Relaxed surfaces of Ge5TeSe4 (Cm)

Miller indices refer to the conventional cell with roughly a = 13.3 Å, b = 4.0 Å, c = 10.2 Å, beta = 120.8°. A slab's termination, or an adsorbate's site, needn't be the most stable one. Unless it was free, the lattice is the bulk crystal's, which may come from another functional.

A (010) slab (20 Ge, 16 Se and 4 Te atoms), relaxed in r2SCAN+rVV10 with the first 20 atoms held:
40
Lattice="10.5554 0 0 3.6127 11.409 0 0 0 20.2206" pbc="T T F"
Se 8.393 1.122 9.117
Ge 3.505 1.27 9.117
Ge 10.516 3.326 9.117
Se 4.979 3.422 9.117
Ge 7.116 5.687 9.117
Te 12.033 5.687 9.117
Ge 3.616 8.012 9.117
Se 8.388 7.958 9.117
Se 4.981 10.285 9.117
Ge 10.743 10.277 9.117
Se 1.304 2.253 11.104
Ge 7.088 2.308 11.104
Ge 3.659 4.572 11.104
Se 8.452 4.58 11.104
Se 4.922 6.827 11.104
Ge 10.589 6.974 11.104
Ge 7.045 9.031 11.104
Se 12.064 9.127 11.104
Ge 3.645 11.392 11.104
Te 8.562 11.391 11.104
Te 8.475 11.385 7.135
Se 1.269 2.225 7.311
Se 8.398 4.516 7.34
Ge 3.596 4.779 7.329
Se 4.888 6.816 7.315
Ge 10.48 7.19 7.326
Se 12.006 9.077 7.32
Ge 10.461 0.231 7.395
Ge 6.974 2.54 7.412
Ge 6.912 9.269 7.415
Ge 10.384 3.564 12.806
Ge 6.99 5.935 12.826
Ge 3.503 8.245 12.808
Se 8.359 1.111 12.906
Ge 3.396 1.485 12.894
Se 4.922 3.373 12.901
Se 8.353 7.929 12.91
Se 4.927 10.22 12.88
Ge 10.68 10.484 12.891
Te 11.946 5.681 13.086

A (010) slab (20 Ge, 16 Se and 4 Te atoms), relaxed in r2SCAN+rVV10 with the first 20 atoms held:
40
Lattice="10.5554 0 0 3.6127 11.409 0 0 0 20.2206" pbc="T T F"
Te 8.475 11.385 5.885
Ge 10.461 0.231 6.145
Se 1.269 2.225 6.061
Se 8.398 4.516 6.09
Ge 3.596 4.779 6.079
Se 4.888 6.816 6.065
Ge 10.48 7.19 6.076
Se 12.006 9.077 6.07
Ge 6.974 2.54 6.162
Ge 6.912 9.269 6.165
Se 8.393 1.122 7.867
Ge 3.505 1.27 7.867
Ge 10.516 3.326 7.867
Se 4.979 3.422 7.867
Ge 7.116 5.687 7.867
Te 12.033 5.687 7.867
Ge 3.616 8.012 7.867
Se 8.388 7.958 7.867
Se 4.981 10.285 7.867
Ge 10.743 10.277 7.867
Te 8.537 11.39 10.147
Ge 10.487 0.104 10.174
Se 1.381 2.271 10.201
Ge 6.94 2.404 10.249
Se 8.477 4.548 10.204
Se 4.953 6.811 10.199
Ge 6.912 9.144 10.184
Se 12.093 9.093 10.186
Ge 3.459 4.699 10.289
Ge 10.514 7.008 10.251
Ge 10.387 3.529 11.83
Ge 7 5.939 11.841
Ge 3.519 8.239 11.819
Se 4.971 10.244 11.82
Se 8.399 1.091 11.861
Ge 3.387 1.472 11.918
Se 4.939 3.385 11.9
Se 8.391 7.956 11.859
Ge 10.673 10.454 11.879
Te 11.993 5.679 12.136

A (010) slab with CO added as an adsorbate (1 C, 20 Ge, 1 O, 16 Se and 4 Te atoms), relaxed in r2SCAN+rVV10 with the first 20 atoms held:
42
Lattice="10.5554 0 0 3.6127 11.409 0 0 0 20.2206" pbc="T T F"
Te 8.475 11.385 5.885
Ge 10.461 0.231 6.145
Se 1.269 2.225 6.061
Se 8.398 4.516 6.09
Ge 3.596 4.779 6.079
Se 4.888 6.816 6.065
Ge 10.48 7.19 6.076
Se 12.006 9.077 6.07
Ge 6.974 2.54 6.162
Ge 6.912 9.269 6.165
Se 8.393 1.122 7.867
Ge 3.505 1.27 7.867
Ge 10.516 3.326 7.867
Se 4.979 3.422 7.867
Ge 7.116 5.687 7.867
Te 12.033 5.687 7.867
Ge 3.616 8.012 7.867
Se 8.388 7.958 7.867
Se 4.981 10.285 7.867
Ge 10.743 10.277 7.867
Se 8.541 4.526 10.102
Se 4.859 6.865 10.133
Ge 10.579 0.1 10.171
Se 1.447 2.254 10.224
Ge 6.922 2.364 10.25
Ge 10.531 7.066 10.238
Ge 6.934 9.08 10.243
Se 12.099 9.14 10.177
Te 8.549 11.37 10.17
Ge 3.453 4.725 10.255
Ge 10.33 3.634 11.743
Ge 3.511 8.23 11.787
Se 5.019 10.223 11.836
Se 8.415 1.138 11.873
Ge 3.429 1.5 11.938
Se 4.98 3.429 11.879
Ge 7.292 5.79 11.889
Se 8.503 7.92 11.923
Ge 10.704 10.486 11.902
Te 11.974 5.71 12.141
C 8.703 4.635 13.371
O 8.638 4.438 14.494

A (010) slab with CO added as an adsorbate (1 C, 20 Ge, 1 O, 16 Se and 4 Te atoms), relaxed in r2SCAN+rVV10 with the first 20 atoms held:
42
Lattice="10.5554 0 0 3.6127 11.409 0 0 0 20.2206" pbc="T T F"
Te 8.475 11.385 5.885
Ge 10.461 0.231 6.145
Se 1.269 2.225 6.061
Se 8.398 4.516 6.09
Ge 3.596 4.779 6.079
Se 4.888 6.816 6.065
Ge 10.48 7.19 6.076
Se 12.006 9.077 6.07
Ge 6.974 2.54 6.162
Ge 6.912 9.269 6.165
Se 8.393 1.122 7.867
Ge 3.505 1.27 7.867
Ge 10.516 3.326 7.867
Se 4.979 3.422 7.867
Ge 7.116 5.687 7.867
Te 12.033 5.687 7.867
Ge 3.616 8.012 7.867
Se 8.388 7.958 7.867
Se 4.981 10.285 7.867
Ge 10.743 10.277 7.867
Te 8.565 11.357 10.076
Ge 10.49 0.1 10.159
Se 1.325 2.277 10.165
Se 8.474 4.552 10.198
Se 4.95 6.783 10.223
Ge 10.553 6.996 10.247
Ge 6.901 9.118 10.189
Se 12.109 9.079 10.208
Ge 6.947 2.411 10.258
Ge 3.463 4.653 10.31
Ge 10.377 3.508 11.811
Ge 3.528 8.235 11.837
Se 4.99 10.249 11.817
Ge 10.614 10.481 11.842
Se 8.372 1.088 11.887
Ge 3.534 1.38 11.919
Se 4.993 3.359 11.942
Ge 7.008 5.933 11.856
Se 8.384 7.959 11.87
Te 12.006 5.654 12.14
C 4.941 0.245 13.603
O 8.438 11.398 14.701
